Relaxed structures from a DFT study of the etch step (*Si)(*SiH)2SiH + H(g) → (*SiH)2SiH2 + *Si• (H• breaking the Si-Si back bond) on Si(110), with one H on each top Si atom

They can include metastable forms, forms that only their symmetry keeps from distorting, and reference structures, such as a clean host or a free molecule. Many lattices were held, and may come from another functional. Learned potentials proposed many of the starting structures, and made any amorphous part.

A slab (25 H and 60 Si atoms, net moment 1 μB), relaxed in r2SCAN+rVV10 with the first 24 atoms held:
85
Lattice="11.531 0 0 0 10.8715 0 0 0 25" pbc="T T F"
H 0 0.874 6
H 3.844 0.874 6
H 7.687 0.874 6
H 1.922 3.203 6
H 5.766 3.203 6
H 9.609 3.203 6
H 0 6.31 6
H 3.844 6.31 6
H 7.687 6.31 6
H 1.922 8.639 6
H 5.766 8.639 6
H 9.609 8.639 6
Si 0 0 7.214
Si 3.844 0 7.214
Si 7.687 0 7.214
Si 1.922 4.077 7.214
Si 5.766 4.077 7.214
Si 9.609 4.077 7.214
Si 0 5.436 7.214
Si 3.844 5.436 7.214
Si 7.687 5.436 7.214
Si 1.922 9.513 7.214
Si 5.766 9.513 7.214
Si 9.609 9.513 7.214
Si 0 1.358 9.128
Si 3.842 1.359 9.129
Si 7.689 1.359 9.129
Si 1.921 2.718 9.128
Si 5.766 2.713 9.116
Si 9.61 2.717 9.128
Si 0 6.793 9.127
Si 3.842 6.798 9.128
Si 7.688 6.798 9.128
Si 1.919 8.153 9.127
Si 5.765 8.155 9.128
Si 9.612 8.152 9.127
Si 0 0.001 11.049
Si 1.922 4.078 11.045
Si 5.765 4.089 11.02
Si 9.608 4.078 11.045
Si 0 5.436 11.048
Si 3.841 5.437 11.045
Si 7.689 5.437 11.045
Si 1.917 9.505 11.049
Si 5.765 9.515 11.046
Si 9.614 9.506 11.048
Si 3.839 10.865 11.044
Si 7.692 10.865 11.044
Si 5.765 2.661 12.849
Si -0.001 1.374 12.961
Si 3.838 1.356 12.966
Si 7.693 1.356 12.966
Si 1.927 2.725 12.967
Si 9.602 2.725 12.966
Si 3.854 6.784 12.97
Si 7.675 6.784 12.969
Si 11.53 6.789 12.972
Si 1.926 8.143 12.968
Si 9.603 8.144 12.967
Si 5.764 8.154 12.961
Si -0.001 0.001 14.86
Si 1.937 4.082 14.881
Si 9.593 4.082 14.881
Si -0.001 5.409 14.874
Si 1.917 9.526 14.868
Si 5.764 9.517 14.872
Si 9.613 9.527 14.867
Si 3.844 10.86 14.876
Si 7.684 10.86 14.875
Si 3.772 5.547 14.969
Si 7.758 5.548 14.968
H 5.766 3.119 15.697
Si 5.765 4.604 15.798
H 3.415 6.569 16.003
H 8.115 6.57 16.001
H -0.001 0.865 16.08
H 3.845 0.862 16.089
H 7.682 0.862 16.088
H 1.927 3.205 16.091
H 9.602 3.205 16.091
H 0 6.282 16.088
H 5.765 8.638 16.083
H 1.899 8.675 16.095
H 9.631 8.676 16.094
H 5.766 4.927 17.257
